Relaxed structures: Im-3m Na(100) on F-43m Li2AgSb(100)

5 cells of Na(100) on 4 of Li2AgSb(100), with [012] along [01-1]; the film is strained by −0.5% and −0.5% in the plane and +1.1% along its normal. The learned potential PET-MAD placed the film on the substrate, for up to three pairs of terminations. DFT then relaxed up to 6 Å on each side of the interface, with the rest of the substrate held and the rest of the film rigid, and the same atoms of each slab alone.

The interface (Ag28Li56Na30Sb28), relaxed in r2SCAN+rVV10:
142
Lattice="0 9.3098 0 -9.3098 0 0 0 0 48" pbc="T T F"
Li -2.327 2.336 6.823
Li -6.982 6.991 6.823
Ag -4.658 0.013 7.362
Ag -0.003 4.668 7.362
Sb -9.264 2.131 8.121
Sb -4.701 2.546 8.125
Sb -4.609 6.786 8.121
Sb -0.046 7.2 8.125
Li -7.197 0.167 8.365
Li -6.772 4.491 8.357
Li -2.543 4.822 8.365
Li -2.117 9.146 8.357
Ag -2.326 2.329 9.781
Ag -6.981 6.984 9.781
Li -4.652 0.007 9.931
Li -9.307 4.662 9.931
Li -0.001 0.008 10.036
Ag -6.984 2.331 9.984
Li -4.656 4.663 10.036
Ag -2.329 6.985 9.984
Li -4.611 2.313 11.528
Li -0.036 2.348 11.528
Li -9.266 6.968 11.528
Li -4.691 7.003 11.528
Sb -2.335 0.025 11.554
Sb -2.322 4.635 11.553
Sb -6.99 4.68 11.554
Sb -6.977 9.29 11.553
Ag -4.655 0 13.167
Ag 0 0 13.167
Li -6.982 2.327 13.167
Li -2.327 2.327 13.167
Ag -4.655 4.655 13.167
Ag 0 4.655 13.167
Li -6.982 6.982 13.167
Li -2.327 6.982 13.167
Li -6.982 0 14.813
Li -2.327 0 14.813
Sb -4.655 2.327 14.813
Sb 0 2.327 14.813
Li -6.982 4.655 14.813
Li -2.327 4.655 14.813
Sb -4.655 6.982 14.813
Sb 0 6.982 14.813
Li -4.655 0 16.459
Li 0 0 16.459
Ag -6.982 2.327 16.459
Ag -2.327 2.327 16.459
Li -4.655 4.655 16.459
Li 0 4.655 16.459
Ag -6.982 6.982 16.459
Ag -2.327 6.982 16.459
Sb -6.982 0 18.105
Sb -2.327 0 18.105
Li -4.655 2.327 18.105
Li 0 2.327 18.105
Sb -6.982 4.655 18.105
Sb -2.327 4.655 18.105
Li -4.655 6.982 18.105
Li 0 6.982 18.105
Ag -4.655 0 19.75
Ag 0 0 19.75
Li -6.982 2.327 19.75
Li -2.327 2.327 19.75
Ag -4.655 4.655 19.75
Ag 0 4.655 19.75
Li -6.982 6.982 19.75
Li -2.327 6.982 19.75
Li -6.982 0 21.396
Li -2.327 0 21.396
Sb -4.655 2.327 21.396
Sb 0 2.327 21.396
Li -6.982 4.655 21.396
Li -2.327 4.655 21.396
Sb -4.655 6.982 21.396
Sb 0 6.982 21.396
Li -4.655 0 23.042
Li 0 0 23.042
Ag -6.982 2.327 23.042
Ag -2.327 2.327 23.042
Li -4.655 4.655 23.042
Li 0 4.655 23.042
Ag -6.982 6.982 23.042
Ag -2.327 6.982 23.042
Sb -2.422 0.041 24.645
Li -4.534 2.255 24.726
Li -9.281 2.41 24.686
Sb -7.012 4.635 24.683
Sb -2.31 4.671 24.71
Li -9.273 6.959 24.749
Li -4.722 6.989 24.71
Sb -6.962 9.265 24.688
Ag -0.113 0.092 26.133
Li -6.852 2.248 26.253
Ag -4.708 4.588 26.26
Li -2.398 7.144 26.257
Li -2.205 2.415 26.448
Ag -9.29 4.648 26.422
Li -6.968 6.771 26.5
Ag -4.673 9.254 26.459
Li -7.254 9.225 27.615
Li -2.503 4.944 27.753
Sb -0.12 7.136 27.914
Li -2.214 0.172 28.012
Sb -9.111 2.235 28.038
Li -6.843 4.197 28.012
Sb -4.525 2.304 28.088
Sb -4.614 6.882 28.098
Li -9.284 4.828 29.287
Li -5.144 9.237 29.375
Ag -7.058 6.585 29.494
Ag -2.105 3.147 29.553
Na -2.241 6.72 30.282
Na -8.756 9.02 30.269
Na -5.009 4.366 30.386
Na -8.782 2.795 31.157
Na -3.094 1.072 31.282
Na -5.13 7.439 32.237
Na -8.239 5.948 32.395
Na -2.378 3.994 32.663
Na -6.285 1.513 32.885
Na -0.685 9.277 33.378
Na -5.495 4.631 34.729
Na -9.094 2.95 34.947
Na -1.918 6.533 34.911
Na -3.626 0.941 34.999
Na -7.254 8.283 35.12
Na -0.83 0.009 37.002
Na -6.416 1.871 37.002
Na -2.692 3.733 37.002
Na -8.278 5.595 37.002
Na -4.554 7.457 37.002
Na -3.632 0.93 39.102
Na -9.218 2.792 39.102
Na -5.494 4.654 39.102
Na -1.77 6.516 39.102
Na -7.356 8.378 39.102
Na -0.838 0.002 41.23
Na -6.424 1.863 41.23
Na -2.7 3.725 41.23
Na -8.286 5.587 41.23
Na -4.562 7.449 41.23

The strained slab of Im-3m Na(100) alone (Na30), relaxed in r2SCAN+rVV10:
30
Lattice="0 9.3098 0 -9.3098 0 0 0 0 24" pbc="T T F"
Na -3.662 0.952 6.707
Na -9.235 2.797 6.704
Na -5.51 4.673 6.717
Na -1.797 6.532 6.709
Na -7.375 8.384 6.715
Na -0.867 0.012 8.88
Na -6.443 1.878 8.884
Na -2.716 3.736 8.883
Na -8.312 5.594 8.88
Na -4.587 7.467 8.889
Na -3.652 0.944 10.97
Na -9.236 2.804 10.966
Na -5.516 4.67 10.965
Na -1.791 6.529 10.964
Na -7.383 8.391 10.963
Na -0.859 0.016 13.068
Na -6.444 1.878 13.068
Na -2.721 3.74 13.068
Na -8.306 5.602 13.068
Na -4.582 7.464 13.068
Na -3.66 0.936 15.167
Na -9.246 2.798 15.167
Na -5.522 4.66 15.167
Na -1.798 6.522 15.167
Na -7.384 8.384 15.167
Na -0.867 0.008 17.296
Na -6.452 1.87 17.296
Na -2.728 3.732 17.296
Na -8.314 5.594 17.296
Na -4.59 7.456 17.296
